Relaxed structures: P4/mcc NbTe4(100) on Pm-3m AuZn(110)

2 cells of NbTe4(100) on 6 of AuZn(110), with [010] along [001]; the film is strained by −3.4% and −4.1% in the plane and +1.0% along its normal. The learned potential PET-MAD placed the film on the substrate, for up to three pairs of terminations. DFT then relaxed up to 6 Å on each side of the interface, with the rest of the substrate held and the rest of the film rigid, and the same atoms of each slab alone.

The interface (36 Au, 8 Nb, 32 Te and 36 Zn atoms), relaxed in r2SCAN+rVV10:
112
Lattice="6.2797 0 0 0 13.3213 0 0 0 38.4" pbc="T T F"
Zn 1.567 4.438 6.997
Zn 4.707 4.438 6.997
Zn 1.567 8.879 6.997
Zn 4.707 8.879 6.997
Zn 1.567 13.319 6.997
Zn 4.707 13.319 6.997
Au 3.136 2.216 7.086
Au 6.276 2.216 7.086
Au 3.136 6.657 7.086
Au 6.276 6.657 7.086
Au 3.136 11.097 7.086
Au 6.276 11.097 7.086
Zn 1.567 2.22 9.268
Zn 4.707 2.22 9.268
Au 0 4.438 9.303
Au 3.139 4.438 9.303
Zn 1.567 6.661 9.268
Zn 4.707 6.661 9.268
Au 0 8.879 9.303
Au 3.139 8.879 9.303
Zn 1.567 11.101 9.268
Zn 4.707 11.101 9.268
Au 0 13.319 9.303
Au 3.139 13.319 9.303
Zn 1.57 0 11.487
Zn 4.71 0 11.487
Au 0 2.22 11.487
Au 3.14 2.22 11.487
Zn 1.57 4.44 11.487
Zn 4.71 4.44 11.487
Au 0 6.661 11.487
Au 3.14 6.661 11.487
Zn 1.57 8.881 11.487
Zn 4.71 8.881 11.487
Au 0 11.101 11.487
Au 3.14 11.101 11.487
Zn 1.59 6.696 13.647
Zn 4.71 6.68 13.648
Zn 1.582 11.136 13.646
Zn 4.717 11.153 13.647
Au 3.118 0.015 13.678
Au 0.01 0.13 13.698
Au 0.01 4.388 13.697
Au 3.118 4.49 13.677
Au 3.151 8.92 13.729
Au 6.268 8.91 13.675
Zn 1.69 2.256 13.781
Zn 4.606 2.257 13.802
Au 0.011 6.595 15.766
Au 3.18 6.779 15.847
Au 3.181 11.085 15.842
Au 0.009 11.27 15.768
Zn 4.647 0.114 15.867
Au 0.041 2.269 15.862
Zn 4.649 4.43 15.866
Zn 1.463 8.935 15.888
Zn 1.661 0.062 15.96
Zn 1.66 4.481 15.957
Zn 4.868 8.934 15.96
Au 3.114 2.273 16.334
Au 3.118 8.937 17.945
Zn 1.516 6.797 17.982
Zn 1.516 11.077 17.981
Au 6.222 0.039 18.054
Au 6.224 4.516 18.051
Au 3.298 4.723 18.129
Zn 4.85 6.821 18.096
Zn 4.851 11.053 18.098
Au 3.298 13.148 18.131
Zn 4.924 2.279 18.343
Au 0.058 8.937 18.333
Zn 1.374 2.278 18.368
Te 3.172 2.278 20.432
Te 1.687 5.581 20.427
Te 1.686 12.297 20.427
Te 3.455 8.939 20.649
Te 4.59 5.575 21.72
Te 0.493 8.939 21.673
Te 4.59 12.302 21.72
Te 0.345 2.278 21.776
Nb 2.485 0.647 22.745
Nb 2.485 3.908 22.745
Nb 2.532 7.244 22.763
Nb 2.531 10.636 22.763
Te 4.57 2.277 23.741
Te 0.414 5.604 23.697
Te 4.642 8.939 23.71
Te 0.413 12.273 23.697
Te 1.609 8.939 24.923
Te 1.579 2.278 24.969
Te 3.436 5.585 24.951
Te 3.436 12.293 24.952
Te 3.55 2.279 27.147
Te 1.482 5.612 27.148
Te 3.55 8.939 27.147
Te 1.482 12.273 27.148
Te 0.4 2.281 28.392
Te 4.636 5.613 28.393
Te 0.4 8.942 28.392
Te 4.636 12.274 28.393
Nb 2.517 0.62 29.301
Nb 2.516 3.95 29.298
Nb 2.517 7.28 29.301
Nb 2.516 10.611 29.298
Te 4.562 2.282 30.469
Te 0.471 5.613 30.466
Te 4.562 8.942 30.469
Te 0.471 12.274 30.466
Te 1.862 2.283 31.548
Te 3.172 5.612 31.549
Te 1.862 8.944 31.548
Te 3.172 12.273 31.549

The strained slab of P4/mcc NbTe4(100) alone (8 Nb and 32 Te atoms), relaxed in r2SCAN+rVV10:
40
Lattice="6.2797 0 0 0 13.3213 0 0 0 24" pbc="T T F"
Te 3.188 2.28 6.447
Te 1.892 5.611 6.448
Te 3.188 8.941 6.448
Te 1.893 12.271 6.448
Te 0.475 2.28 7.583
Te 4.605 5.61 7.584
Te 0.476 8.941 7.584
Te 4.605 12.271 7.584
Nb 2.54 0.616 8.705
Nb 2.54 3.945 8.705
Nb 2.54 7.275 8.706
Nb 2.54 10.606 8.706
Te 4.66 2.28 9.642
Te 0.421 5.61 9.642
Te 4.66 8.94 9.643
Te 0.421 12.271 9.642
Te 1.568 2.279 10.89
Te 3.512 5.609 10.89
Te 1.568 8.94 10.889
Te 3.512 12.271 10.89
Te 3.573 2.271 13.049
Te 3.573 8.931 13.049
Te 1.506 5.605 13.051
Te 1.506 12.265 13.051
Te 0.424 2.274 14.295
Te 4.659 5.605 14.296
Te 0.424 8.934 14.295
Te 4.659 12.266 14.296
Nb 2.541 0.612 15.204
Nb 2.54 3.943 15.201
Nb 2.541 7.273 15.204
Nb 2.54 10.603 15.201
Te 4.585 2.274 16.372
Te 0.494 5.605 16.368
Te 4.585 8.935 16.372
Te 0.494 12.266 16.368
Te 1.886 2.276 17.45
Te 3.195 5.604 17.452
Te 1.886 8.936 17.45
Te 3.195 12.265 17.452
